Relaxed surfaces of Mg4NiRh6As6 (P42/mmc)

Miller indices refer to the conventional cell with roughly a = 8.1 Å, c = 8.0 Å. A slab's termination, or an adsorbate's site, needn't be the most stable one. Unless it was free, the lattice is the bulk crystal's, which may come from another functional.

A (111) slab (48 As, 32 Mg, 8 Ni and 48 Rh atoms), relaxed in RPBE with the first 95 atoms held:
136
Lattice="11.5357 0 0 0.17 20.0775 0 0 0 23.781" pbc="T T F"
Rh 8.903 18.347 6.387
As 8.816 7.18 6.749
As 1.117 13.944 6.747
As 6.78 3.932 6.751
As 10.682 3.903 6.76
As 5.003 13.932 6.76
As 3.146 17.197 6.761
Mg 2.961 1.612 6.859
Mg 8.818 11.656 6.865
Rh 0.085 1.692 7.206
Rh 5.828 1.746 7.218
Mg 8.735 1.745 7.191
Mg 0.108 6.627 7.214
Mg 5.976 6.642 7.201
Rh 7.407 9.123 7.224
Rh 10.249 9.117 7.234
Rh 5.947 11.736 7.223
Rh 0.151 11.764 7.223
Mg 3.056 11.794 7.201
Rh 7.396 14.219 7.243
Mg 0.292 16.671 7.182
Mg 6.024 16.688 7.203
Rh 1.729 19.138 7.21
Rh 4.575 19.14 7.219
Ni 4.465 4.123 7.266
Rh 1.536 4.167 7.256
As 3.064 6.134 7.294
As 1.192 9.442 7.264
As 4.912 9.434 7.261
Ni 10.342 14.134 7.277
As 8.971 16.133 7.262
As 7.026 19.516 7.264
As 10.801 19.471 7.274
Rh 3.098 14.999 8.247
Rh 8.778 4.979 8.254
As 3.011 3.738 9.145
As 8.864 13.777 9.145
As 1.171 0.565 9.156
As 4.8 0.564 9.155
As 7.024 10.604 9.156
As 10.653 10.603 9.155
Rh 7.301 0.77 9.448
Rh 4.446 5.782 9.437
Rh 1.618 10.809 9.448
Rh 10.299 15.821 9.437
Rh 10.2 0.779 9.46
Mg 0.128 3.289 9.46
Mg 5.895 3.289 9.459
Ni 1.591 5.798 9.46
Rh 0.17 8.275 9.484
Mg 3.053 8.307 9.46
Rh 5.938 8.29 9.473
Mg 8.822 8.307 9.461
Rh 4.517 10.818 9.46
Mg 0.212 13.328 9.459
Mg 5.981 13.328 9.46
Ni 7.444 15.837 9.46
Rh 0.255 18.329 9.473
Mg 3.139 18.346 9.461
Rh 6.023 18.314 9.484
Mg 8.906 18.346 9.46
As 8.779 2.855 9.765
As 6.991 6.013 9.766
As 10.634 6.02 9.776
As 3.096 12.894 9.765
As 1.308 16.051 9.766
As 4.951 16.058 9.776
Rh 3.011 1.607 10.641
Rh 8.864 11.646 10.641
As 8.779 0.359 11.516
As 1.242 7.233 11.505
As 4.885 7.24 11.515
As 3.096 10.398 11.516
As 7.095 17.272 11.505
As 10.738 17.279 11.515
Rh 7.359 2.435 11.821
Rh 10.258 2.444 11.833
Mg 3.053 4.945 11.82
Mg 8.822 4.946 11.821
Rh 0.17 4.978 11.798
Rh 5.938 4.963 11.808
Rh 7.43 7.471 11.844
Ni 10.285 7.455 11.821
Mg 0.212 9.963 11.821
Mg 5.981 9.964 11.822
Rh 1.676 12.474 11.821
Rh 4.575 12.483 11.833
Rh 0.255 15.001 11.808
Mg 3.139 14.985 11.821
Rh 6.023 15.017 11.798
Mg 8.906 14.984 11.82
Rh 1.747 17.51 11.844
Ni 4.602 17.494 11.821
Mg 0.298 20.003 11.822
Mg 6.065 20.002 11.821
As 1.22 2.65 12.15
As 4.851 2.654 12.146
As 8.856 9.51 12.136
As 7.086 12.692 12.136
As 10.692 12.693 12.141
As 3.177 19.563 12.107
Rh 3.097 8.275 13.027
Rh 8.947 18.332 13.033
As 6.967 3.823 14.022
As 10.678 3.814 14.019
As 8.81 7.119 13.988
Ni 7.406 9.129 14.016
Rh 10.337 9.087 14.024
As 5.019 13.816 14.016
As 1.246 13.862 14.007
As 3.075 17.203 14.014
Rh 4.644 19.121 14.022
Ni 1.705 19.202 13.989
Rh 0.182 1.489 14.067
Rh 5.932 1.519 14.064
Mg 8.818 1.459 14.082
Rh 1.623 4.144 14.056
Rh 4.471 4.139 14.066
Mg 0.229 6.629 14.067
Mg 5.9 6.614 14.081
Mg 3.14 11.511 14.09
Rh 6.047 11.509 14.065
Rh 0.255 11.563 14.077
Rh 7.47 14.196 14.067
Rh 10.317 14.199 14.079
Mg 6.017 16.646 14.077
Mg 0.223 16.66 14.099
Mg 3.056 1.599 14.421
Mg 8.913 11.641 14.431
As 3.058 6.08 14.533
As 5.092 9.324 14.53
As 1.191 9.351 14.519
As 8.898 16.14 14.519
As 7.038 19.397 14.52
As 10.929 19.382 14.533
Rh 3.144 14.99 14.892

A (111) slab with H added as an adsorbate (48 As, 1 H, 32 Mg, 8 Ni and 48 Rh atoms), relaxed in RPBE with the first 95 atoms held:
137
Lattice="11.5357 0 0 0.17 20.0775 0 0 0 23.781" pbc="T T F"
Rh 8.903 18.347 6.387
As 8.816 7.18 6.749
As 1.117 13.944 6.747
As 6.78 3.932 6.751
As 10.682 3.903 6.76
As 5.003 13.932 6.76
As 3.146 17.197 6.761
Mg 2.961 1.612 6.859
Mg 8.818 11.656 6.865
Rh 0.085 1.692 7.206
Rh 5.828 1.746 7.218
Mg 8.735 1.745 7.191
Mg 0.108 6.627 7.214
Mg 5.976 6.642 7.201
Rh 7.407 9.123 7.224
Rh 10.249 9.117 7.234
Rh 5.947 11.736 7.223
Rh 0.151 11.764 7.223
Mg 3.056 11.794 7.201
Rh 7.396 14.219 7.243
Mg 0.292 16.671 7.182
Mg 6.024 16.688 7.203
Rh 1.729 19.138 7.21
Rh 4.575 19.14 7.219
Ni 4.465 4.123 7.266
Rh 1.536 4.167 7.256
As 3.064 6.134 7.294
As 1.192 9.442 7.264
As 4.912 9.434 7.261
Ni 10.342 14.134 7.277
As 8.971 16.133 7.262
As 7.026 19.516 7.264
As 10.801 19.471 7.274
Rh 3.098 14.999 8.247
Rh 8.778 4.979 8.254
As 3.011 3.738 9.145
As 8.864 13.777 9.145
As 1.171 0.565 9.156
As 4.8 0.564 9.155
As 7.024 10.604 9.156
As 10.653 10.603 9.155
Rh 7.301 0.77 9.448
Rh 4.446 5.782 9.437
Rh 1.618 10.809 9.448
Rh 10.299 15.821 9.437
Rh 10.2 0.779 9.46
Mg 0.128 3.289 9.46
Mg 5.895 3.289 9.459
Ni 1.591 5.798 9.46
Rh 0.17 8.275 9.484
Mg 3.053 8.307 9.46
Rh 5.938 8.29 9.473
Mg 8.822 8.307 9.461
Rh 4.517 10.818 9.46
Mg 0.212 13.328 9.459
Mg 5.981 13.328 9.46
Ni 7.444 15.837 9.46
Rh 0.255 18.329 9.473
Mg 3.139 18.346 9.461
Rh 6.023 18.314 9.484
Mg 8.906 18.346 9.46
As 8.779 2.855 9.765
As 6.991 6.013 9.766
As 10.634 6.02 9.776
As 3.096 12.894 9.765
As 1.308 16.051 9.766
As 4.951 16.058 9.776
Rh 3.011 1.607 10.641
Rh 8.864 11.646 10.641
As 8.779 0.359 11.516
As 1.242 7.233 11.505
As 4.885 7.24 11.515
As 3.096 10.398 11.516
As 7.095 17.272 11.505
As 10.738 17.279 11.515
Rh 7.359 2.435 11.821
Rh 10.258 2.444 11.833
Mg 3.053 4.945 11.82
Mg 8.822 4.946 11.821
Rh 0.17 4.978 11.798
Rh 5.938 4.963 11.808
Rh 7.43 7.471 11.844
Ni 10.285 7.455 11.821
Mg 0.212 9.963 11.821
Mg 5.981 9.964 11.822
Rh 1.676 12.474 11.821
Rh 4.575 12.483 11.833
Rh 0.255 15.001 11.808
Mg 3.139 14.985 11.821
Rh 6.023 15.017 11.798
Mg 8.906 14.984 11.82
Rh 1.747 17.51 11.844
Ni 4.602 17.494 11.821
Mg 0.298 20.003 11.822
Mg 6.065 20.002 11.821
As 1.205 2.664 12.141
As 4.868 2.67 12.137
As 8.858 9.512 12.133
As 7.086 12.692 12.136
As 10.692 12.692 12.141
As 3.182 19.552 12.096
Rh 3.097 8.284 13.008
Rh 8.947 18.333 13.031
As 6.952 3.819 14.019
As 10.679 3.812 14.01
As 8.81 7.119 13.99
Ni 7.41 9.131 14.014
Rh 10.337 9.087 14.023
As 5.019 13.812 14.017
As 1.247 13.86 14.006
As 3.07 17.197 14.017
Rh 4.646 19.103 14.022
Ni 1.704 19.191 13.989
Mg 8.818 1.442 14.077
Rh 0.179 1.493 14.071
Rh 5.933 1.519 14.069
Rh 1.629 4.137 14.097
Rh 4.457 4.135 14.108
Mg 0.231 6.641 14.063
Mg 5.901 6.627 14.077
Mg 3.141 11.509 14.09
Rh 6.05 11.509 14.065
Rh 0.253 11.564 14.078
Rh 7.471 14.193 14.067
Rh 10.317 14.197 14.079
Mg 6.017 16.634 14.079
Mg 0.22 16.657 14.1
Mg 3.056 1.463 14.381
Mg 8.913 11.639 14.432
As 3.056 6.153 14.54
As 5.093 9.325 14.529
As 1.193 9.356 14.517
As 8.899 16.139 14.518
As 7.033 19.392 14.52
As 10.933 19.382 14.538
H 3.042 3.437 14.95
Rh 3.145 14.986 14.896

A (111) slab with H added as an adsorbate (48 As, 1 H, 32 Mg, 8 Ni and 48 Rh atoms), relaxed in RPBE with the first 95 atoms held:
137
Lattice="11.5357 0 0 0.17 20.0775 0 0 0 23.781" pbc="T T F"
Rh 8.903 18.347 6.387
As 8.816 7.18 6.749
As 1.117 13.944 6.747
As 6.78 3.932 6.751
As 10.682 3.903 6.76
As 5.003 13.932 6.76
As 3.146 17.197 6.761
Mg 2.961 1.612 6.859
Mg 8.818 11.656 6.865
Rh 0.085 1.692 7.206
Rh 5.828 1.746 7.218
Mg 8.735 1.745 7.191
Mg 0.108 6.627 7.214
Mg 5.976 6.642 7.201
Rh 7.407 9.123 7.224
Rh 10.249 9.117 7.234
Rh 5.947 11.736 7.223
Rh 0.151 11.764 7.223
Mg 3.056 11.794 7.201
Rh 7.396 14.219 7.243
Mg 0.292 16.671 7.182
Mg 6.024 16.688 7.203
Rh 1.729 19.138 7.21
Rh 4.575 19.14 7.219
Ni 4.465 4.123 7.266
Rh 1.536 4.167 7.256
As 3.064 6.134 7.294
As 1.192 9.442 7.264
As 4.912 9.434 7.261
Ni 10.342 14.134 7.277
As 8.971 16.133 7.262
As 7.026 19.516 7.264
As 10.801 19.471 7.274
Rh 3.098 14.999 8.247
Rh 8.778 4.979 8.254
As 3.011 3.738 9.145
As 8.864 13.777 9.145
As 1.171 0.565 9.156
As 4.8 0.564 9.155
As 7.024 10.604 9.156
As 10.653 10.603 9.155
Rh 7.301 0.77 9.448
Rh 4.446 5.782 9.437
Rh 1.618 10.809 9.448
Rh 10.299 15.821 9.437
Rh 10.2 0.779 9.46
Mg 0.128 3.289 9.46
Mg 5.895 3.289 9.459
Ni 1.591 5.798 9.46
Rh 0.17 8.275 9.484
Mg 3.053 8.307 9.46
Rh 5.938 8.29 9.473
Mg 8.822 8.307 9.461
Rh 4.517 10.818 9.46
Mg 0.212 13.328 9.459
Mg 5.981 13.328 9.46
Ni 7.444 15.837 9.46
Rh 0.255 18.329 9.473
Mg 3.139 18.346 9.461
Rh 6.023 18.314 9.484
Mg 8.906 18.346 9.46
As 8.779 2.855 9.765
As 6.991 6.013 9.766
As 10.634 6.02 9.776
As 3.096 12.894 9.765
As 1.308 16.051 9.766
As 4.951 16.058 9.776
Rh 3.011 1.607 10.641
Rh 8.864 11.646 10.641
As 8.779 0.359 11.516
As 1.242 7.233 11.505
As 4.885 7.24 11.515
As 3.096 10.398 11.516
As 7.095 17.272 11.505
As 10.738 17.279 11.515
Rh 7.359 2.435 11.821
Rh 10.258 2.444 11.833
Mg 3.053 4.945 11.82
Mg 8.822 4.946 11.821
Rh 0.17 4.978 11.798
Rh 5.938 4.963 11.808
Rh 7.43 7.471 11.844
Ni 10.285 7.455 11.821
Mg 0.212 9.963 11.821
Mg 5.981 9.964 11.822
Rh 1.676 12.474 11.821
Rh 4.575 12.483 11.833
Rh 0.255 15.001 11.808
Mg 3.139 14.985 11.821
Rh 6.023 15.017 11.798
Mg 8.906 14.984 11.82
Rh 1.747 17.51 11.844
Ni 4.602 17.494 11.821
Mg 0.298 20.003 11.822
Mg 6.065 20.002 11.821
As 4.877 2.676 12.138
As 8.858 9.513 12.137
As 7.086 12.692 12.138
As 10.692 12.692 12.143
As 3.186 19.562 12.109
As 1.223 2.658 12.154
Rh 3.104 8.276 13.022
Rh 8.946 18.338 13.032
As 10.693 3.811 14.031
As 7.051 3.872 13.987
As 8.817 7.127 13.99
Ni 7.411 9.132 14.016
Rh 10.341 9.093 14.024
As 5.02 13.817 14.016
As 1.248 13.863 14.007
As 3.076 17.211 14.021
Rh 4.658 19.112 14.029
Ni 1.704 19.204 13.99
Rh 0.185 1.49 14.068
Mg 8.831 1.462 14.086
Rh 5.921 1.583 14.149
Rh 1.629 4.155 14.066
Mg 0.231 6.634 14.065
Mg 5.915 6.624 14.086
Mg 3.142 11.511 14.09
Rh 6.047 11.509 14.065
Rh 0.257 11.564 14.078
Rh 7.471 14.196 14.069
Rh 10.317 14.201 14.079
Mg 6.019 16.641 14.077
Mg 0.225 16.658 14.1
Rh 4.523 4.092 14.157
Mg 3.01 1.566 14.434
Mg 8.914 11.642 14.435
As 3.085 6.063 14.5
As 5.095 9.323 14.529
As 1.196 9.351 14.519
As 8.898 16.142 14.521
As 7.039 19.43 14.487
As 10.927 19.38 14.525
Rh 3.147 14.995 14.89
H 4.786 2.594 15.118

A (111) slab with H added as an adsorbate (48 As, 1 H, 32 Mg, 8 Ni and 48 Rh atoms), relaxed in RPBE with the first 95 atoms held:
137
Lattice="11.5357 0 0 0.17 20.0775 0 0 0 23.781" pbc="T T F"
Rh 8.903 18.347 6.387
As 8.816 7.18 6.749
As 1.117 13.944 6.747
As 6.78 3.932 6.751
As 10.682 3.903 6.76
As 5.003 13.932 6.76
As 3.146 17.197 6.761
Mg 2.961 1.612 6.859
Mg 8.818 11.656 6.865
Rh 0.085 1.692 7.206
Rh 5.828 1.746 7.218
Mg 8.735 1.745 7.191
Mg 0.108 6.627 7.214
Mg 5.976 6.642 7.201
Rh 7.407 9.123 7.224
Rh 10.249 9.117 7.234
Rh 5.947 11.736 7.223
Rh 0.151 11.764 7.223
Mg 3.056 11.794 7.201
Rh 7.396 14.219 7.243
Mg 0.292 16.671 7.182
Mg 6.024 16.688 7.203
Rh 1.729 19.138 7.21
Rh 4.575 19.14 7.219
Ni 4.465 4.123 7.266
Rh 1.536 4.167 7.256
As 3.064 6.134 7.294
As 1.192 9.442 7.264
As 4.912 9.434 7.261
Ni 10.342 14.134 7.277
As 8.971 16.133 7.262
As 7.026 19.516 7.264
As 10.801 19.471 7.274
Rh 3.098 14.999 8.247
Rh 8.778 4.979 8.254
As 3.011 3.738 9.145
As 8.864 13.777 9.145
As 1.171 0.565 9.156
As 4.8 0.564 9.155
As 7.024 10.604 9.156
As 10.653 10.603 9.155
Rh 7.301 0.77 9.448
Rh 4.446 5.782 9.437
Rh 1.618 10.809 9.448
Rh 10.299 15.821 9.437
Rh 10.2 0.779 9.46
Mg 0.128 3.289 9.46
Mg 5.895 3.289 9.459
Ni 1.591 5.798 9.46
Rh 0.17 8.275 9.484
Mg 3.053 8.307 9.46
Rh 5.938 8.29 9.473
Mg 8.822 8.307 9.461
Rh 4.517 10.818 9.46
Mg 0.212 13.328 9.459
Mg 5.981 13.328 9.46
Ni 7.444 15.837 9.46
Rh 0.255 18.329 9.473
Mg 3.139 18.346 9.461
Rh 6.023 18.314 9.484
Mg 8.906 18.346 9.46
As 8.779 2.855 9.765
As 6.991 6.013 9.766
As 10.634 6.02 9.776
As 3.096 12.894 9.765
As 1.308 16.051 9.766
As 4.951 16.058 9.776
Rh 3.011 1.607 10.641
Rh 8.864 11.646 10.641
As 8.779 0.359 11.516
As 1.242 7.233 11.505
As 4.885 7.24 11.515
As 3.096 10.398 11.516
As 7.095 17.272 11.505
As 10.738 17.279 11.515
Rh 7.359 2.435 11.821
Rh 10.258 2.444 11.833
Mg 3.053 4.945 11.82
Mg 8.822 4.946 11.821
Rh 0.17 4.978 11.798
Rh 5.938 4.963 11.808
Rh 7.43 7.471 11.844
Ni 10.285 7.455 11.821
Mg 0.212 9.963 11.821
Mg 5.981 9.964 11.822
Rh 1.676 12.474 11.821
Rh 4.575 12.483 11.833
Rh 0.255 15.001 11.808
Mg 3.139 14.985 11.821
Rh 6.023 15.017 11.798
Mg 8.906 14.984 11.82
Rh 1.747 17.51 11.844
Ni 4.602 17.494 11.821
Mg 0.298 20.003 11.822
Mg 6.065 20.002 11.821
As 8.858 9.511 12.134
As 7.095 12.674 12.122
As 3.166 19.577 12.096
As 4.852 2.649 12.15
As 1.221 2.652 12.15
As 10.705 12.702 12.164
Rh 3.1 8.277 13.03
Rh 8.946 18.327 13.026
As 6.969 3.822 14.024
As 10.672 3.828 14.014
As 8.831 7.122 13.987
Ni 7.417 9.115 14.016
Rh 10.349 9.106 14.02
As 5.059 13.75 13.99
As 1.333 13.913 14.012
Rh 7.509 14.161 14.036
As 3.033 17.259 13.997
Rh 4.631 19.144 14.001
Ni 1.679 19.24 13.982
Rh 0.171 1.505 14.069
Rh 5.935 1.513 14.066
Mg 8.805 1.456 14.087
Rh 1.622 4.148 14.058
Rh 4.469 4.138 14.065
Mg 0.232 6.637 14.068
Mg 5.92 6.599 14.083
Mg 3.154 11.48 14.096
Rh 6.069 11.466 14.055
Rh 0.3 11.593 14.097
Rh 10.361 14.223 14.099
Mg 0.181 16.689 14.103
Mg 5.847 16.54 14.227
Mg 3.056 1.604 14.426
Mg 8.941 11.644 14.43
As 3.061 6.081 14.533
As 5.099 9.293 14.532
As 1.195 9.367 14.521
As 8.873 16.128 14.502
As 7.017 19.364 14.499
As 10.907 19.401 14.542
Rh 3.371 15.107 14.967
H 4.584 15.804 15.836

A (111) slab with CH3 added as an adsorbate (48 As, 1 C, 3 H, 32 Mg, 8 Ni and 48 Rh atoms), relaxed in RPBE with the first 95 atoms held:
140
Lattice="11.5357 0 0 0.17 20.0775 0 0 0 23.781" pbc="T T F"
Rh 8.903 18.347 6.387
As 8.816 7.18 6.749
As 1.117 13.944 6.747
As 6.78 3.932 6.751
As 10.682 3.903 6.76
As 5.003 13.932 6.76
As 3.146 17.197 6.761
Mg 2.961 1.612 6.859
Mg 8.818 11.656 6.865
Rh 0.085 1.692 7.206
Rh 5.828 1.746 7.218
Mg 8.735 1.745 7.191
Mg 0.108 6.627 7.214
Mg 5.976 6.642 7.201
Rh 7.407 9.123 7.224
Rh 10.249 9.117 7.234
Rh 5.947 11.736 7.223
Rh 0.151 11.764 7.223
Mg 3.056 11.794 7.201
Rh 7.396 14.219 7.243
Mg 0.292 16.671 7.182
Mg 6.024 16.688 7.203
Rh 1.729 19.138 7.21
Rh 4.575 19.14 7.219
Ni 4.465 4.123 7.266
Rh 1.536 4.167 7.256
As 3.064 6.134 7.294
As 1.192 9.442 7.264
As 4.912 9.434 7.261
Ni 10.342 14.134 7.277
As 8.971 16.133 7.262
As 7.026 19.516 7.264
As 10.801 19.471 7.274
Rh 3.098 14.999 8.247
Rh 8.778 4.979 8.254
As 3.011 3.738 9.145
As 8.864 13.777 9.145
As 1.171 0.565 9.156
As 4.8 0.564 9.155
As 7.024 10.604 9.156
As 10.653 10.603 9.155
Rh 7.301 0.77 9.448
Rh 4.446 5.782 9.437
Rh 1.618 10.809 9.448
Rh 10.299 15.821 9.437
Rh 10.2 0.779 9.46
Mg 0.128 3.289 9.46
Mg 5.895 3.289 9.459
Ni 1.591 5.798 9.46
Rh 0.17 8.275 9.484
Mg 3.053 8.307 9.46
Rh 5.938 8.29 9.473
Mg 8.822 8.307 9.461
Rh 4.517 10.818 9.46
Mg 0.212 13.328 9.459
Mg 5.981 13.328 9.46
Ni 7.444 15.837 9.46
Rh 0.255 18.329 9.473
Mg 3.139 18.346 9.461
Rh 6.023 18.314 9.484
Mg 8.906 18.346 9.46
As 8.779 2.855 9.765
As 6.991 6.013 9.766
As 10.634 6.02 9.776
As 3.096 12.894 9.765
As 1.308 16.051 9.766
As 4.951 16.058 9.776
Rh 3.011 1.607 10.641
Rh 8.864 11.646 10.641
As 8.779 0.359 11.516
As 1.242 7.233 11.505
As 4.885 7.24 11.515
As 3.096 10.398 11.516
As 7.095 17.272 11.505
As 10.738 17.279 11.515
Rh 7.359 2.435 11.821
Rh 10.258 2.444 11.833
Mg 3.053 4.945 11.82
Mg 8.822 4.946 11.821
Rh 0.17 4.978 11.798
Rh 5.938 4.963 11.808
Rh 7.43 7.471 11.844
Ni 10.285 7.455 11.821
Mg 0.212 9.963 11.821
Mg 5.981 9.964 11.822
Rh 1.676 12.474 11.821
Rh 4.575 12.483 11.833
Rh 0.255 15.001 11.808
Mg 3.139 14.985 11.821
Rh 6.023 15.017 11.798
Mg 8.906 14.984 11.82
Rh 1.747 17.51 11.844
Ni 4.602 17.494 11.821
Mg 0.298 20.003 11.822
Mg 6.065 20.002 11.821
As 4.852 2.65 12.149
As 8.858 9.512 12.134
As 7.094 12.674 12.123
As 3.167 19.576 12.097
As 1.22 2.652 12.15
As 10.707 12.703 12.166
Rh 3.1 8.277 13.031
Rh 8.946 18.326 13.029
As 6.969 3.822 14.024
As 10.672 3.828 14.014
As 8.832 7.126 13.987
Ni 7.417 9.119 14.015
Rh 10.35 9.11 14.02
As 5.047 13.762 13.982
As 1.349 13.923 14.004
Rh 7.513 14.163 14.033
As 3.036 17.241 13.99
Rh 4.632 19.142 14.001
Ni 1.683 19.234 13.982
Rh 0.173 1.504 14.07
Rh 5.934 1.514 14.065
Mg 8.807 1.456 14.086
Rh 1.622 4.148 14.058
Rh 4.468 4.139 14.065
Mg 0.234 6.639 14.067
Mg 5.92 6.6 14.083
Mg 3.155 11.479 14.094
Rh 6.064 11.471 14.057
Rh 0.306 11.598 14.099
Rh 10.369 14.223 14.101
Mg 0.183 16.689 14.101
Mg 5.837 16.533 14.243
Mg 3.057 1.604 14.423
Mg 8.942 11.646 14.428
As 3.06 6.081 14.533
As 5.1 9.295 14.533
As 1.195 9.369 14.523
As 8.878 16.124 14.499
As 7.015 19.367 14.495
As 10.91 19.4 14.543
Rh 3.365 15.103 15.017
C 4.772 15.909 16.442
H 5.792 15.481 16.479
H 4.837 17.01 16.522
H 4.273 15.563 17.363
